Relaxed structures: Pm-3m BaMoO3(100) on F-43m AlSb(100)

5 cells of BaMoO3(100) on 4 of AlSb(100), with [02-1] along [01-1]; the film is strained by −3.2% and −3.2% in the plane and +2.9% along its normal. The learned potential PET-MAD placed the film on the substrate, for up to three pairs of terminations. DFT then relaxed up to 6 Å on each side of the interface, with the rest of the substrate held and the rest of the film rigid, and the same atoms of each slab alone.

The interface (32 Al, 15 Ba, 15 Mo, 45 O and 32 Sb atoms), relaxed in r2SCAN+rVV10:
139
Lattice="0 8.7189 0 -8.7189 0 0 0 0 48" pbc="T T F"
Sb -6.259 0.012 6.601
Sb -2.444 0.012 6.595
Sb -6.804 4.372 6.595
Sb -1.899 4.371 6.601
Al -8.712 0.039 7.333
Al -4.352 4.399 7.333
Al -6.523 2.194 8.181
Al -2.176 2.189 8.181
Al -6.535 6.549 8.181
Al -2.163 6.553 8.181
Sb -8.709 2.143 9.773
Sb -4.35 2.217 9.778
Sb -4.349 6.503 9.773
Sb -8.709 6.577 9.778
Al -4.359 0 11.311
Al 0 0 11.311
Al -4.359 4.359 11.311
Al 0 4.359 11.311
Sb -6.539 0 12.852
Sb -2.18 0 12.852
Sb -6.539 4.359 12.852
Sb -2.18 4.359 12.852
Al -6.539 2.18 14.393
Al -2.18 2.18 14.393
Al -6.539 6.539 14.393
Al -2.18 6.539 14.393
Sb -4.359 2.18 15.935
Sb 0 2.18 15.935
Sb -4.359 6.539 15.935
Sb 0 6.539 15.935
Al -4.359 0 17.476
Al 0 0 17.476
Al -4.359 4.359 17.476
Al 0 4.359 17.476
Sb -6.539 0 19.017
Sb -2.18 0 19.017
Sb -6.539 4.359 19.017
Sb -2.18 4.359 19.017
Al -6.539 2.18 20.558
Al -2.18 2.18 20.558
Al -6.539 6.539 20.558
Al -2.18 6.539 20.558
Sb -4.359 2.18 22.1
Sb 0 2.18 22.1
Sb -4.359 6.539 22.1
Sb 0 6.539 22.1
Al -4.359 0 23.641
Al 0 0 23.641
Al -4.359 4.359 23.641
Al 0 4.359 23.641
Sb -2.192 0.052 25.168
Sb -2.164 4.328 25.213
Sb -6.562 4.38 25.201
Sb -6.526 8.655 25.158
Al -6.689 2.122 26.637
Al -2.021 6.579 26.653
Al -2.244 2.161 26.828
Al -6.479 6.547 26.811
Sb -4.605 2.569 28.233
Sb -4.141 6.339 28.247
Sb -0.049 1.86 28.334
Sb -8.646 6.858 28.351
Al -4.398 0.108 29.066
Al -0.173 4.358 29.295
O -4.45 0.131 30.874
Mo -0.087 0.139 30.918
O -1.822 7.92 30.933
O -7.07 1.059 30.951
Mo -5.389 2.001 30.995
Mo -3.513 6.978 30.996
O -6.197 3.701 31.059
O -0.065 4.475 31.131
O -2.697 5.282 31.082
O -1.044 1.825 31.159
O -3.622 2.754 31.185
Mo -1.92 3.548 31.173
Mo -6.998 5.439 31.182
O -5.289 6.238 31.169
O -7.873 7.166 31.212
O -0.098 0.145 33.112
Ba -2.725 0.944 33.058
O -5.355 1.869 33.133
Ba -7.94 2.72 33.083
Ba -4.445 4.494 33.149
Ba -0.955 6.271 33.084
O -3.539 7.123 33.145
Ba -6.167 8.048 33.059
O -1.792 3.634 33.176
O -7.062 5.357 33.167
O -4.445 0.139 35.219
Mo -0.085 0.141 35.207
O -7.061 1.01 35.22
Mo -5.312 1.88 35.217
O -0.958 1.882 35.224
O -3.569 2.747 35.216
O -6.189 3.628 35.228
Mo -1.82 3.624 35.242
O -0.085 4.499 35.244
Mo -7.064 5.375 35.237
O -2.7 5.367 35.23
O -5.316 6.252 35.221
O -7.931 7.115 35.215
Mo -3.577 7.116 35.218
O -1.83 7.987 35.223
O -0.084 0.14 37.291
Ba -2.701 1.009 37.303
O -5.315 1.884 37.291
Ba -7.932 2.753 37.303
O -1.828 3.628 37.291
Ba -4.445 4.497 37.303
O -7.059 5.372 37.291
Ba -0.957 6.241 37.303
O -3.572 7.115 37.291
Ba -6.188 7.984 37.303
O -4.441 0.139 39.401
Mo -0.083 0.139 39.383
O -7.059 1.012 39.401
Mo -5.314 1.883 39.383
O -0.953 1.883 39.401
O -3.571 2.756 39.401
O -6.185 3.627 39.401
Mo -1.827 3.627 39.383
O -0.084 4.499 39.401
Mo -7.058 5.37 39.383
O -2.697 5.37 39.401
O -5.315 6.243 39.401
O -7.928 7.114 39.401
Mo -3.57 7.114 39.383
O -1.827 7.987 39.401
Ba -2.697 1.012 41.426
Ba -7.928 2.756 41.426
Ba -4.441 4.499 41.426
Ba -0.953 6.243 41.426
Ba -6.184 7.987 41.426
O -0.084 0.138 41.459
O -5.315 1.882 41.459
O -1.828 3.626 41.459
O -7.059 5.37 41.459
O -3.571 7.113 41.459

The strained slab of Pm-3m BaMoO3(100) alone (15 Ba, 15 Mo and 45 O atoms), relaxed in r2SCAN+rVV10:
75
Lattice="0 8.7189 0 -8.7189 0 0 0 0 24" pbc="T T F"
O -4.454 0.136 6.774
O -7.07 1.008 6.775
O -0.967 1.88 6.774
O -3.582 2.751 6.775
O -6.198 3.623 6.774
O -0.095 4.495 6.775
O -2.71 5.367 6.774
O -5.326 6.239 6.775
O -7.942 7.111 6.774
O -1.839 7.983 6.775
Mo -0.095 0.136 6.856
Mo -5.326 1.88 6.856
Mo -1.839 3.623 6.856
Mo -7.07 5.367 6.856
Mo -3.582 7.111 6.856
O -0.095 0.136 8.846
Ba -2.711 1.008 8.799
O -5.326 1.88 8.846
Ba -7.942 2.751 8.799
O -1.839 3.623 8.846
Ba -4.454 4.495 8.799
O -7.07 5.367 8.846
Ba -0.967 6.239 8.799
O -3.582 7.111 8.846
Ba -6.198 7.983 8.799
O -4.454 0.136 10.937
O -7.07 1.008 10.937
O -0.967 1.88 10.937
O -3.582 2.751 10.937
O -6.198 3.623 10.937
O -0.095 4.495 10.937
O -2.711 5.367 10.937
O -5.326 6.239 10.937
O -7.942 7.111 10.937
O -1.839 7.983 10.937
Mo -0.095 0.136 10.953
Mo -5.326 1.88 10.953
Mo -1.839 3.623 10.953
Mo -7.07 5.367 10.953
Mo -3.582 7.111 10.953
O -0.094 0.137 13.01
Ba -2.711 1.006 13.022
O -5.326 1.881 13.01
Ba -7.942 2.75 13.022
O -1.838 3.625 13.01
Ba -4.455 4.494 13.022
O -7.069 5.369 13.01
Ba -0.967 6.238 13.022
O -3.582 7.112 13.01
Ba -6.199 7.981 13.022
O -4.451 0.136 15.119
Mo -0.093 0.136 15.102
O -7.069 1.009 15.12
Mo -5.324 1.88 15.102
O -0.964 1.88 15.119
O -3.581 2.753 15.12
O -6.195 3.624 15.119
Mo -1.837 3.624 15.102
O -0.094 4.496 15.12
Mo -7.068 5.367 15.102
O -2.707 5.367 15.119
O -5.325 6.24 15.12
O -7.939 7.111 15.119
Mo -3.58 7.111 15.102
O -1.837 7.984 15.12
Ba -2.707 1.009 17.144
Ba -7.939 2.753 17.144
Ba -4.451 4.496 17.144
Ba -0.963 6.24 17.144
Ba -6.195 7.984 17.144
O -0.094 0.135 17.178
O -5.325 1.879 17.178
O -1.838 3.623 17.178
O -7.069 5.367 17.178
O -3.582 7.111 17.178

The interface (32 Al, 15 Ba, 15 Mo, 45 O and 32 Sb atoms), relaxed in r2SCAN+rVV10:
139
Lattice="0 8.7189 0 -8.7189 0 0 0 0 51.84" pbc="T T F"
Sb -2.275 0.003 6.633
Sb -6.635 4.363 6.633
Al -2.163 1.557 8.642
Al -6.527 2.814 8.648
Al -6.522 5.917 8.642
Al -2.167 7.173 8.648
Sb -8.706 2.181 10.043
Sb -4.342 2.196 10.037
Sb -4.346 6.54 10.043
Sb -8.702 6.556 10.037
Al -8.699 0.006 11.6
Al -4.381 0.01 11.588
Al -4.339 4.366 11.6
Al -0.022 4.369 11.588
Sb -6.539 0 13.128
Sb -2.18 0 13.128
Sb -6.539 4.359 13.128
Sb -2.18 4.359 13.128
Al -6.539 2.18 14.669
Al -2.18 2.18 14.669
Al -6.539 6.539 14.669
Al -2.18 6.539 14.669
Sb -4.359 2.18 16.21
Sb 0 2.18 16.21
Sb -4.359 6.539 16.21
Sb 0 6.539 16.21
Al -4.359 0 17.752
Al 0 0 17.752
Al -4.359 4.359 17.752
Al 0 4.359 17.752
Sb -6.539 0 19.293
Sb -2.18 0 19.293
Sb -6.539 4.359 19.293
Sb -2.18 4.359 19.293
Al -6.539 2.18 20.834
Al -2.18 2.18 20.834
Al -6.539 6.539 20.834
Al -2.18 6.539 20.834
Sb -4.359 2.18 22.375
Sb 0 2.18 22.375
Sb -4.359 6.539 22.375
Sb 0 6.539 22.375
Al -4.359 0 23.917
Al 0 0 23.917
Al -4.359 4.359 23.917
Al 0 4.359 23.917
Sb -6.539 0 25.458
Sb -2.18 0 25.458
Sb -6.539 4.359 25.458
Sb -2.18 4.359 25.458
Al -6.574 2.201 27.02
Al -2.143 2.158 27.023
Al -6.583 6.519 26.991
Al -2.132 6.559 26.988
Sb -4.355 6.534 28.44
Sb -4.36 2.177 28.523
Sb 0.001 6.536 28.609
Sb -8.716 2.175 28.652
Al -3.676 4.387 29.758
Al -5.035 8.681 29.755
Al -0.892 4.373 29.864
Al -7.82 8.694 29.865
Sb -2.438 4.567 32.004
Sb -6.271 8.464 31.997
Ba -4.343 2.129 34.556
Ba -6.111 5.692 34.649
Ba -2.567 7.291 34.659
Ba -0.826 3.842 34.842
Ba -7.856 0.416 34.851
O -1.762 1.214 34.971
O -6.919 3.05 34.973
O -3.576 4.761 35.033
O -8.698 6.487 34.984
O -5.107 8.214 35.03
O -3.468 0.388 37.016
Mo -1.74 1.25 36.963
O -6.079 1.257 36.961
O -8.7 2.13 36.957
Mo -6.94 3.009 36.963
O -2.601 3.001 36.962
O -5.212 3.87 37.019
Mo -3.484 4.739 36.971
O -7.821 4.751 36.985
O -1.73 5.612 36.962
Mo -8.699 6.488 36.965
O -4.34 6.489 37.02
O -6.95 7.364 36.963
Mo -5.196 8.237 36.97
O -0.859 8.226 36.983
Ba -7.829 0.387 39.053
O -1.72 1.264 39.093
Ba -4.34 2.128 39.054
O -6.96 2.993 39.093
Ba -0.85 3.87 39.053
O -3.457 4.74 39.099
Ba -6.087 5.619 39.055
O -8.7 6.488 39.093
Ba -2.593 7.358 39.055
O -5.222 8.236 39.099
Mo -1.724 1.256 41.131
Mo -6.956 3 41.131
Mo -3.468 4.744 41.131
Mo -8.7 6.488 41.131
Mo -5.212 8.232 41.131
O -3.468 0.385 41.154
O -6.082 1.257 41.153
O -8.7 2.129 41.154
O -2.595 3.001 41.153
O -5.212 3.873 41.154
O -7.826 4.744 41.153
O -1.724 5.617 41.154
O -4.338 6.488 41.153
O -6.956 7.36 41.154
O -0.851 8.232 41.153
O -1.725 1.254 43.23
O -6.956 2.998 43.23
O -3.469 4.741 43.23
O -8.7 6.485 43.23
O -5.212 8.229 43.23
Ba -7.829 0.383 43.254
Ba -4.341 2.127 43.254
Ba -0.854 3.871 43.254
Ba -6.085 5.615 43.254
Ba -2.598 7.358 43.254
Mo -1.725 1.257 45.202
Mo -6.956 3.001 45.202
Mo -3.469 4.745 45.202
Mo -8.7 6.489 45.202
Mo -5.212 8.232 45.202
O -3.469 0.385 45.286
O -6.082 1.258 45.288
O -8.701 2.128 45.286
O -2.595 3.002 45.288
O -5.213 3.872 45.286
O -7.826 4.745 45.288
O -1.726 5.616 45.286
O -4.339 6.489 45.288
O -6.957 7.36 45.286
O -0.851 8.233 45.288

The strained slab of Pm-3m BaMoO3(100) alone (15 Ba, 15 Mo and 45 O atoms), relaxed in r2SCAN+rVV10:
75
Lattice="0 8.7189 0 -8.7189 0 0 0 0 24" pbc="T T F"
Ba -7.823 0.381 6.77
O -1.72 1.252 6.772
Ba -4.335 2.125 6.77
O -6.951 2.996 6.772
Ba -0.848 3.868 6.77
O -3.464 4.74 6.772
Ba -6.079 5.612 6.77
O -8.695 6.483 6.772
Ba -2.592 7.356 6.77
O -5.208 8.227 6.772
O -3.464 0.38 8.831
O -6.079 1.252 8.831
Mo -1.72 1.252 8.835
O -8.695 2.124 8.831
Mo -6.951 2.996 8.835
O -2.592 2.996 8.831
O -5.207 3.868 8.831
O -7.823 4.74 8.831
Mo -3.464 4.74 8.835
O -1.72 5.612 8.831
Mo -8.695 6.484 8.835
O -4.336 6.484 8.831
O -6.951 7.356 8.831
Mo -5.207 8.228 8.835
O -0.848 8.227 8.831
Ba -7.823 0.38 10.949
Ba -4.336 2.124 10.949
Ba -0.848 3.868 10.949
Ba -6.079 5.612 10.949
Ba -2.592 7.355 10.949
O -1.72 1.252 10.966
O -6.951 2.996 10.966
O -3.464 4.74 10.966
O -8.695 6.484 10.966
O -5.208 8.228 10.966
O -3.464 0.381 13.044
O -6.078 1.253 13.043
Mo -1.72 1.252 13.021
O -8.695 2.125 13.044
Mo -6.952 2.996 13.021
O -2.591 2.997 13.043
O -5.208 3.869 13.044
O -7.822 4.74 13.043
Mo -3.464 4.74 13.021
O -1.72 5.613 13.044
Mo -8.695 6.484 13.021
O -4.334 6.484 13.043
O -6.952 7.356 13.044
Mo -5.208 8.228 13.021
O -0.847 8.228 13.043
Ba -7.825 0.379 15.144
O -1.721 1.25 15.12
Ba -4.337 2.123 15.144
O -6.952 2.994 15.12
Ba -0.85 3.867 15.144
O -3.465 4.737 15.12
Ba -6.081 5.611 15.144
O -8.696 6.481 15.12
Ba -2.594 7.354 15.144
O -5.208 8.225 15.12
Mo -1.721 1.253 17.092
Mo -6.952 2.997 17.092
Mo -3.464 4.741 17.092
Mo -8.696 6.485 17.092
Mo -5.208 8.229 17.092
O -3.465 0.381 17.176
O -6.078 1.254 17.178
O -8.697 2.124 17.176
O -2.591 2.998 17.178
O -5.209 3.868 17.176
O -7.822 4.741 17.178
O -1.721 5.612 17.176
O -4.335 6.485 17.178
O -6.953 7.356 17.176
O -0.847 8.229 17.178

The interface (32 Al, 15 Ba, 15 Mo, 45 O and 32 Sb atoms), relaxed in r2SCAN+rVV10:
139
Lattice="0 8.7189 0 -8.7189 0 0 0 0 50.4" pbc="T T F"
Sb -2.275 0.003 6.752
Sb -6.635 4.363 6.752
Al -2.163 1.557 8.76
Al -6.527 2.814 8.766
Al -6.522 5.917 8.76
Al -2.167 7.173 8.766
Sb -8.706 2.181 10.161
Sb -4.342 2.196 10.155
Sb -4.346 6.54 10.161
Sb -8.702 6.556 10.155
Al -8.699 0.006 11.718
Al -4.381 0.01 11.706
Al -4.339 4.366 11.718
Al -0.022 4.369 11.706
Sb -6.539 0 13.246
Sb -2.18 0 13.246
Sb -6.539 4.359 13.246
Sb -2.18 4.359 13.246
Al -6.539 2.18 14.787
Al -2.18 2.18 14.787
Al -6.539 6.539 14.787
Al -2.18 6.539 14.787
Sb -4.359 2.18 16.329
Sb 0 2.18 16.329
Sb -4.359 6.539 16.329
Sb 0 6.539 16.329
Al -4.359 0 17.87
Al 0 0 17.87
Al -4.359 4.359 17.87
Al 0 4.359 17.87
Sb -6.539 0 19.411
Sb -2.18 0 19.411
Sb -6.539 4.359 19.411
Sb -2.18 4.359 19.411
Al -6.539 2.18 20.952
Al -2.18 2.18 20.952
Al -6.539 6.539 20.952
Al -2.18 6.539 20.952
Sb -4.359 2.18 22.494
Sb 0 2.18 22.494
Sb -4.359 6.539 22.494
Sb 0 6.539 22.494
Al -4.359 0 24.035
Al 0 0 24.035
Al -4.359 4.359 24.035
Al 0 4.359 24.035
Sb -6.539 0 25.576
Sb -2.18 0 25.576
Sb -6.539 4.359 25.576
Sb -2.18 4.359 25.576
Al -6.51 2.154 27.019
Al -6.442 6.571 27.118
Al -2.139 2.195 27.167
Al -2.218 6.517 27.18
Sb -4.426 2.286 28.578
Sb -8.635 6.372 28.596
Sb -8.561 2.219 28.675
Sb -4.382 6.598 28.825
Al -4.703 0.193 30.204
Al -4.795 4.343 30.316
Sb -0.139 8.601 30.34
Al -8.046 4.327 30.405
Sb -2.022 4.173 30.922
Al -2.448 1.344 31.245
Mo -6.279 4.213 32.517
O -5.445 2.418 32.623
Mo -4.636 0.626 32.702
O -8.046 3.312 32.844
O -7.185 5.958 32.83
O -4.535 5.06 32.942
O -3.697 7.621 32.867
O -6.347 8.532 32.982
O -0.184 0.721 33.144
O -2.814 1.522 33.05
Mo -1 2.531 33.123
Mo -2.799 5.91 33.127
O -1.093 6.788 33.074
Mo -8.085 7.693 33.074
O -1.936 4.183 33.659
Ba -5.452 6.763 34.947
Ba -7.101 1.607 34.977
Ba -3.81 3.233 35.021
Ba -1.999 8.563 35.039
Ba -0.085 5.056 35.083
O -8.041 7.64 35.113
O -4.59 0.672 35.21
O -1.004 2.348 35.167
O -6.296 4.157 35.214
O -2.884 6.017 35.151
Mo -4.565 0.658 37.202
O -0.196 0.685 37.207
O -2.824 1.539 37.205
O -5.438 2.413 37.235
Mo -1.072 2.42 37.191
O -8.041 3.304 37.221
Mo -6.301 4.172 37.21
O -1.944 4.153 37.169
O -4.556 5.029 37.214
O -7.155 5.914 37.217
Mo -2.815 5.901 37.184
O -1.069 6.777 37.189
Mo -8.043 7.662 37.191
O -3.699 7.652 37.223
O -6.306 8.524 37.212
O -4.559 0.677 39.272
Ba -7.175 1.546 39.285
O -1.071 2.421 39.272
Ba -3.688 3.29 39.285
O -6.302 4.165 39.272
Ba -0.2 5.034 39.285
O -2.815 5.909 39.272
Ba -5.432 6.778 39.285
O -8.046 7.652 39.272
Ba -1.944 8.521 39.285
Mo -4.557 0.676 41.364
O -0.197 0.676 41.382
O -2.814 1.549 41.382
O -5.428 2.42 41.382
Mo -1.07 2.42 41.364
O -8.046 3.293 41.382
Mo -6.301 4.164 41.364
O -1.94 4.164 41.382
O -4.558 5.037 41.382
O -7.172 5.907 41.382
Mo -2.813 5.907 41.364
O -1.07 6.78 41.382
Mo -8.045 7.651 41.364
O -3.684 7.651 41.382
O -6.302 8.524 41.382
O -4.558 0.675 43.44
Ba -7.171 1.549 43.407
O -1.071 2.419 43.44
Ba -3.684 3.293 43.407
O -6.302 4.163 43.44
Ba -0.196 5.037 43.407
O -2.814 5.907 43.44
Ba -5.428 6.78 43.407
O -8.046 7.65 43.44
Ba -1.94 8.524 43.407
